Relaxed structures from a DFT study of the step OH* + aniline → NHPh* + H2O on hydroxylated monoclinic HfO2(-111), with 2.3 terminal OH and 2.3 bridging OH per nm²

They can include metastable forms, forms that only their symmetry keeps from distorting, and reference structures, such as a clean host or a free molecule. Many lattices were held, and may come from another functional. Learned potentials proposed many of the starting structures, and made any amorphous part.

A slab (6 C, 17 H, 36 Hf, 1 N and 77 O atoms), relaxed in r2SCAN+rVV10 with the first 45 atoms held:
137
Lattice="11.8704 0 0 -4.9449 11.0328 0 0 0 24" pbc="T T F"
H 5.751 0.775 4.754
H 0.148 4.439 4.75
H 6.411 8.122 4.751
O 6.536 0.742 5.306
O 0.933 4.409 5.303
O 7.196 8.091 5.304
H 7.313 2.317 5.539
H 1.708 5.995 5.537
H -3.897 9.674 5.537
O 7.827 3.063 5.944
O 2.221 6.74 5.943
O -3.384 10.418 5.944
O 10.59 0.437 6.467
O 4.985 4.115 6.467
O -0.62 7.793 6.467
O 4.18 0.523 6.641
O -1.425 4.201 6.641
O 4.84 7.878 6.641
Hf 9.5 2.307 7.013
Hf 3.895 5.984 7.013
Hf -1.71 9.662 7.013
O 1.743 1.992 7.059
O 8.008 5.67 7.058
O 2.403 9.348 7.057
Hf 6.26 0.164 7.235
Hf 3.756 2.563 7.218
Hf 0.655 3.841 7.234
Hf -1.849 6.241 7.217
Hf 6.92 7.519 7.234
Hf 4.416 9.918 7.217
O 8.253 0.694 7.278
O 2.648 4.372 7.278
O -2.957 8.05 7.277
Hf 0.508 0.409 7.537
Hf 6.774 4.087 7.537
Hf 1.168 7.764 7.537
O 5.817 2.116 7.938
O 0.213 5.793 7.937
O 6.478 9.47 7.937
O -0.556 2.245 8.128
O 5.71 5.923 8.128
O 0.104 9.6 8.128
O 8.502 3.201 8.478
O 2.897 6.879 8.478
O -2.708 10.556 8.478
O 3.703 2.77 9.184
O -1.905 6.454 9.185
O 4.362 10.128 9.188
O 6.617 0.149 9.539
O 1.007 3.832 9.528
O 7.271 7.508 9.538
O 0.204 0.299 9.691
O 6.474 3.976 9.689
O 0.865 7.655 9.688
Hf 5.494 1.977 10.044
Hf -0.116 5.658 10.041
Hf 6.146 9.339 10.054
Hf -0.268 2.281 10.288
O -1.386 4.092 10.344
Hf 5.996 5.96 10.292
Hf 0.392 9.636 10.296
O 4.226 0.414 10.354
O 9.63 1.678 10.443
O 4.02 5.363 10.425
O 4.882 7.766 10.357
O -1.586 9.039 10.43
Hf 8.513 3.491 10.497
Hf 2.904 7.173 10.502
Hf -2.697 10.852 10.497
Hf 2.756 3.802 10.726
Hf -2.854 7.477 10.739
Hf 8.368 0.107 10.751
O 1.774 1.804 11.087
O 8.036 5.475 11.095
O 2.423 9.15 11.107
O 7.24 1.946 11.259
O 1.627 5.629 11.252
O -3.971 9.308 11.254
O 4.549 3.01 11.588
O -1.066 6.678 11.595
O 5.187 10.318 11.621
O -0.259 2.591 12.307
O 5.993 6.233 12.324
O 0.376 9.895 12.328
O 8.805 3.536 12.659
O 3.198 7.195 12.662
O -2.378 10.898 12.657
O 2.436 3.67 12.824
O -3.193 7.341 12.847
O 3.085 11.01 12.852
Hf 1.481 1.702 13.227
Hf 7.742 5.357 13.233
Hf 2.123 9.036 13.258
O 5.589 1.396 13.479
Hf 7.587 1.933 13.536
O -0.007 5.077 13.507
Hf -3.6 9.324 13.531
O 0.233 0.125 13.574
Hf 4.494 3.217 13.553
Hf 1.986 5.609 13.552
Hf -1.114 6.89 13.557
O 6.279 8.752 13.57
Hf 5.146 10.564 13.611
O 6.508 3.776 13.736
Hf -1.259 3.476 13.776
Hf 4.996 7.156 13.79
O 0.902 7.449 13.754
Hf -0.598 10.832 13.796
O 9.658 1.588 14.141
O -1.561 8.903 14.133
O 4.065 5.257 14.16
O 3.264 1.675 14.316
O -2.347 5.341 14.319
O 3.907 8.987 14.308
O 0.413 2.691 14.837
O 6.692 6.355 14.845
O 1.075 10.069 14.847
H 0.935 3.436 15.245
H 7.215 7.077 15.235
H 1.591 10.829 15.237
O 7.282 1.336 15.461
O 1.712 4.987 15.474
N -3.827 9.19 15.651
H 11.63 0.441 15.843
H 8.083 1.235 15.981
H 2.512 4.945 16.006
H -3.115 8.686 16.17
C 6.21 10.635 16.341
C 6.888 9.399 16.405
H 9.545 0.805 17.06
C 5.035 10.842 17.062
C 6.332 8.404 17.231
H 6.843 7.45 17.333
C 4.47 9.832 17.827
C 5.141 8.615 17.914
H 3.545 9.995 18.369
H 4.737 7.819 18.531

A slab (6 C, 17 H, 36 Hf, 1 N and 77 O atoms), relaxed in rev-vdW-DF2 with the first 45 atoms held:
137
Lattice="11.8704 0 0 -4.9449 11.0328 0 0 0 24" pbc="T T F"
H 5.751 0.775 4.754
H 0.148 4.439 4.75
H 6.411 8.122 4.751
O 6.536 0.742 5.306
O 0.933 4.409 5.303
O 7.196 8.091 5.304
H 7.313 2.317 5.539
H 1.708 5.995 5.537
H -3.897 9.674 5.537
O 7.827 3.063 5.944
O 2.221 6.74 5.943
O -3.384 10.418 5.944
O 10.59 0.437 6.467
O 4.985 4.115 6.467
O -0.62 7.793 6.467
O 4.18 0.523 6.641
O -1.425 4.201 6.641
O 4.84 7.878 6.641
Hf 9.5 2.307 7.013
Hf 3.895 5.984 7.013
Hf -1.71 9.662 7.013
O 1.743 1.992 7.059
O 8.008 5.67 7.058
O 2.403 9.348 7.057
Hf 6.26 0.164 7.235
Hf 3.756 2.563 7.218
Hf 0.655 3.841 7.234
Hf -1.849 6.241 7.217
Hf 6.92 7.519 7.234
Hf 4.416 9.918 7.217
O 8.253 0.694 7.278
O 2.648 4.372 7.278
O -2.957 8.05 7.277
Hf 0.508 0.409 7.537
Hf 6.774 4.087 7.537
Hf 1.168 7.764 7.537
O 5.817 2.116 7.938
O 0.213 5.793 7.937
O 6.478 9.47 7.937
O -0.556 2.245 8.128
O 5.71 5.923 8.128
O 0.104 9.6 8.128
O 8.502 3.201 8.478
O 2.897 6.879 8.478
O -2.708 10.556 8.478
O 3.698 2.769 9.198
O -1.909 6.454 9.198
O 4.357 10.128 9.201
O 1.011 3.833 9.542
O 6.621 0.149 9.553
O 7.275 7.509 9.551
O 0.204 0.295 9.706
O 6.473 3.972 9.704
O 0.865 7.652 9.703
Hf 5.494 1.977 10.058
Hf -0.116 5.658 10.054
Hf 6.146 9.337 10.068
Hf -0.264 2.282 10.311
Hf 5.998 5.96 10.315
Hf 0.395 9.636 10.32
O 4.222 0.412 10.375
O -1.389 4.09 10.363
O 4.02 5.357 10.441
O 4.878 7.764 10.375
O -1.586 9.033 10.446
O 9.63 1.673 10.459
Hf 8.507 3.485 10.515
Hf 2.898 7.166 10.52
Hf -2.704 10.844 10.517
Hf 8.366 0.102 10.782
Hf 2.754 3.796 10.759
Hf -2.855 7.472 10.771
O 1.772 1.8 11.12
O 8.034 5.472 11.126
O 2.422 9.146 11.139
O 7.235 1.939 11.295
O 1.622 5.621 11.288
O -3.977 9.301 11.29
O 4.554 3.004 11.625
O -1.061 6.673 11.631
O 5.192 10.313 11.655
O -0.268 2.582 12.345
O 5.984 6.226 12.361
O 0.368 9.887 12.367
O 8.808 3.528 12.693
O 3.2 7.188 12.699
O -2.377 10.89 12.694
O 2.436 3.662 12.871
O -3.193 7.332 12.891
O 3.083 11.002 12.896
Hf 1.481 1.692 13.274
Hf 7.742 5.349 13.278
Hf 2.122 9.028 13.305
O 5.589 1.385 13.526
O 0.23 0.118 13.642
Hf 7.589 1.927 13.592
Hf 4.492 3.204 13.602
O -0.006 5.066 13.553
Hf 1.987 5.603 13.609
Hf -1.118 6.878 13.606
O 6.276 8.744 13.618
Hf -3.601 9.315 13.594
Hf 5.141 10.552 13.655
Hf -1.261 3.462 13.835
O 6.506 3.77 13.796
Hf 4.995 7.141 13.85
O 0.9 7.442 13.814
Hf -0.601 10.818 13.856
O 9.655 1.577 14.206
O 4.063 5.247 14.23
O -1.563 8.895 14.204
O 3.262 1.662 14.384
O -2.349 5.328 14.384
O 3.903 8.977 14.376
O 0.416 2.682 14.901
O 6.703 6.353 14.904
O 1.078 10.06 14.91
H 0.942 3.44 15.313
H 7.238 7.092 15.279
H 1.598 10.833 15.305
O 7.273 1.324 15.528
O 1.701 4.972 15.542
N -3.847 9.132 15.715
H 11.649 0.424 15.93
H 8.077 1.225 16.065
H 2.506 4.929 16.086
H -3.098 8.684 16.252
C 6.217 10.619 16.436
C 6.874 9.365 16.489
H 9.563 0.82 17.168
C 5.045 10.845 17.168
C 6.306 8.373 17.318
H 6.802 7.401 17.408
C 4.469 9.838 17.94
C 5.12 8.603 18.016
H 3.544 10.015 18.492
H 4.699 7.803 18.633

A slab (6 C, 17 H, 36 Hf, 1 N and 77 O atoms), relaxed in PBEsol with the first 45 atoms held:
137
Lattice="11.8704 0 0 -4.9449 11.0328 0 0 0 24" pbc="T T F"
H 5.751 0.775 4.754
H 0.148 4.439 4.75
H 6.411 8.122 4.751
O 6.536 0.742 5.306
O 0.933 4.409 5.303
O 7.196 8.091 5.304
H 7.313 2.317 5.539
H 1.708 5.995 5.537
H -3.897 9.674 5.537
O 7.827 3.063 5.944
O 2.221 6.74 5.943
O -3.384 10.418 5.944
O 10.59 0.437 6.467
O 4.985 4.115 6.467
O -0.62 7.793 6.467
O 4.18 0.523 6.641
O -1.425 4.201 6.641
O 4.84 7.878 6.641
Hf 9.5 2.307 7.013
Hf 3.895 5.984 7.013
Hf -1.71 9.662 7.013
O 1.743 1.992 7.059
O 8.008 5.67 7.058
O 2.403 9.348 7.057
Hf 6.26 0.164 7.235
Hf 3.756 2.563 7.218
Hf 0.655 3.841 7.234
Hf -1.849 6.241 7.217
Hf 6.92 7.519 7.234
Hf 4.416 9.918 7.217
O 8.253 0.694 7.278
O 2.648 4.372 7.278
O -2.957 8.05 7.277
Hf 0.508 0.409 7.537
Hf 6.774 4.087 7.537
Hf 1.168 7.764 7.537
O 5.817 2.116 7.938
O 0.213 5.793 7.937
O 6.478 9.47 7.937
O -0.556 2.245 8.128
O 5.71 5.923 8.128
O 0.104 9.6 8.128
O 8.502 3.201 8.478
O 2.897 6.879 8.478
O -2.708 10.556 8.478
O 3.705 2.774 9.184
O -1.905 6.458 9.185
O 4.363 10.131 9.187
O 6.619 0.153 9.539
O 1.008 3.836 9.529
O 7.272 7.509 9.539
O 0.208 0.3 9.689
O 6.478 3.977 9.688
O 0.868 7.655 9.686
Hf 5.494 1.974 10.039
Hf -0.118 5.655 10.035
Hf 6.147 9.334 10.047
O 4.222 0.414 10.345
Hf -0.263 2.286 10.289
O -1.389 4.092 10.337
Hf 6.001 5.963 10.293
Hf 0.396 9.641 10.294
O 9.632 1.682 10.449
O 4.023 5.366 10.433
O 4.879 7.766 10.351
O -1.583 9.042 10.438
Hf 8.51 3.492 10.502
Hf 2.899 7.174 10.504
Hf -2.703 10.852 10.502
Hf 2.758 3.805 10.731
Hf -2.852 7.483 10.746
Hf 8.37 0.112 10.753
O 1.769 1.806 11.092
O 8.031 5.477 11.105
O 2.418 9.153 11.11
O 7.24 1.945 11.265
O 1.626 5.627 11.256
O -3.973 9.307 11.254
O 4.553 3.006 11.588
O -1.066 6.676 11.593
O 5.192 10.317 11.616
O -0.262 2.6 12.309
O 5.993 6.244 12.327
O 0.377 9.915 12.325
O 8.805 3.536 12.667
O 3.195 7.197 12.663
O -2.383 10.9 12.663
O 2.443 3.674 12.822
O -3.189 7.346 12.85
O 3.092 11.015 12.847
Hf 1.479 1.708 13.237
Hf 7.741 5.362 13.246
Hf 2.117 9.042 13.262
O 5.597 1.409 13.502
Hf 7.596 1.936 13.537
O -0.005 5.087 13.518
Hf 1.988 5.614 13.544
Hf -3.597 9.328 13.541
O 0.235 0.13 13.603
Hf 4.495 3.217 13.552
Hf -1.117 6.89 13.555
O 6.28 8.764 13.584
Hf 5.145 10.559 13.602
Hf -1.251 3.475 13.788
O 6.511 3.781 13.758
Hf 4.998 7.155 13.794
O 0.901 7.452 13.76
Hf -0.592 10.834 13.802
O -1.557 8.91 14.14
O 9.662 1.586 14.158
O 4.062 5.263 14.171
O 3.27 1.68 14.313
O -2.343 5.345 14.319
O 3.908 8.991 14.301
O 0.427 2.715 14.831
O 1.084 10.087 14.837
O 6.697 6.386 14.851
H 0.964 3.503 15.218
H 7.218 7.149 15.213
H 1.62 10.886 15.211
O 7.302 1.251 15.448
O 1.71 4.919 15.453
N -3.819 9.098 15.649
H 11.482 0.279 15.761
H 8.13 1.123 15.945
H 2.531 4.855 15.97
H -3.029 8.658 16.133
C 6.19 10.492 16.407
C 6.98 9.323 16.512
H 9.515 0.626 17.213
C 5.112 10.705 17.268
C 6.636 8.401 17.522
H 7.238 7.491 17.635
C 4.765 9.769 18.236
C 5.548 8.619 18.361
H 3.914 9.94 18.901
H 5.308 7.876 19.129
